Relaxed crystal structures

Ca2P2O7·2H2O (P-1), relaxed in r2SCAN+rVV10:
{"group": "P-1", "cell": {"a": 6.653, "b": 7.277, "c": 8.149, "alpha": 85, "beta": 77.14, "gamma": 72.28}, "sites": [["Ca", "2i", 0.1922, 0.2518, 0.0061], ["Ca", "2i", 0.2368, 0.6437, 0.2551], ["H", "2i", 0.1634, 0.2731, 0.5183], ["H", "2i", 0.1928, 0.0876, 0.6322], ["H", "2i", 0.1711, 0.054, 0.3541], ["H", "2i", 0.3998, 0.9846, 0.2437], ["P", "2i", 0.2414, 0.506, 0.6841], ["P", "2i", 0.3325, 0.7886, 0.8505], ["O", "2i", 0.022, 0.5106, 0.7982], ["O", "2i", 0.1004, 0.166, 0.5576], ["O", "2i", 0.1553, 0.7634, -0.0031], ["O", "2i", 0.2479, 0.9997, 0.2429], ["O", "2i", 0.2496, 0.4743, 0.5027], ["O", "2i", 0.2762, 0.7166, 0.6876], ["O", "2i", 0.3227, 0.9992, 0.8107], ["O", "2i", 0.4128, 0.361, 0.7629], ["O", "2i", 0.4435, 0.3317, 0.1298]]}

Ti2O(PO4)2·2H2O (P-1), relaxed in r2SCAN:
{"group": "P-1", "cell": {"a": 5.165, "b": 8.729, "c": 9.783, "alpha": 73.42, "beta": 85.64, "gamma": 85.23}, "sites": [["Ti", "2i", 0.0539, 0.3724, 0.3055], ["Ti", "2i", 0.2658, 0.7631, 0.1609], ["H", "2i", 0.1467, 0.8513, 0.4624], ["H", "2i", 0.2326, 0.6611, 0.9021], ["H", "2i", 0.4178, 0.5481, 0.8248], ["H", "2i", 0.3731, 0.7901, 0.5612], ["P", "2i", 0.2195, 0.1719, 0.068], ["P", "2i", 0.2491, 0.3172, 0.6205], ["O", "2i", 0.0421, 0.7783, 0.0013], ["O", "2i", 0.0315, 0.2175, 0.7084], ["O", "2i", 0.2035, 0.2255, 0.2057], ["O", "2i", 0.188, 0.8222, 0.5619], ["O", "2i", 0.1914, 0.495, 0.6112], ["O", "2i", 0.2414, 0.5358, 0.2129], ["O", "2i", 0.2449, 0.601, 0.8311], ["O", "2i", 0.2681, 0.2957, 0.4683], ["O", "2i", 0.2767, 0.9918, 0.1053], ["O", "2i", 0.4381, 0.2582, 0.9681], ["O", "2i", 0.4894, 0.7442, 0.3157]]}

K4P2O6·4H2O (P21/c), relaxed in r2SCAN+rVV10:
{"group": "P2_1/c", "cell": {"a": 8.926, "b": 9.65, "c": 7.13, "beta": 88.4}, "sites": [["K", "4e", 0.0347, 0.3263, 0.1052], ["K", "4e", 0.4135, -0.0353, 0.7068], ["P", "4e", 0.1127, 0.004, 0.057], ["O", "4e", 0.0913, 0.0673, 0.2536], ["O", "4e", 0.209, 0.0932, 0.9242], ["O", "4e", 0.1677, 0.8529, 1.0701], ["O", "4e", 0.3316, 0.1464, 0.437], ["O", "4e", 0.3523, 0.8131, 0.365], ["H", "4e", 0.3106, 0.246, 0.4421], ["H", "4e", 0.252, 0.1113, 0.3555], ["H", "4e", 0.2894, 0.7502, 0.4424], ["H", "4e", 0.2879, 0.8348, 0.2589]]}

Be3(PO4)2·2H2O (C2/c), relaxed in r2SCAN+rVV10:
{"group": "C2/c", "cell": {"a": 15.77, "b": 4.542, "c": 9.474, "beta": 93.65}, "sites": [["Be", "4e", 0, 0.207, 0.25], ["Be", "8f", 0.2476, 0.0553, 0.1573], ["H", "8f", 0.0655, 0.3723, 0.6875], ["H", "8f", 0.0932, 0.3557, 0.0932], ["P", "8f", 0.1542, 0.0533, 0.3992], ["O", "8f", 0.0473, 0.4407, 0.146], ["O", "8f", 0.0652, 0.008, 0.8348], ["O", "8f", 0.1648, 0.0743, 0.0485], ["O", "8f", 0.1749, 0.3797, 0.3981], ["O", "8f", 0.2202, 0.1042, 0.805]]}
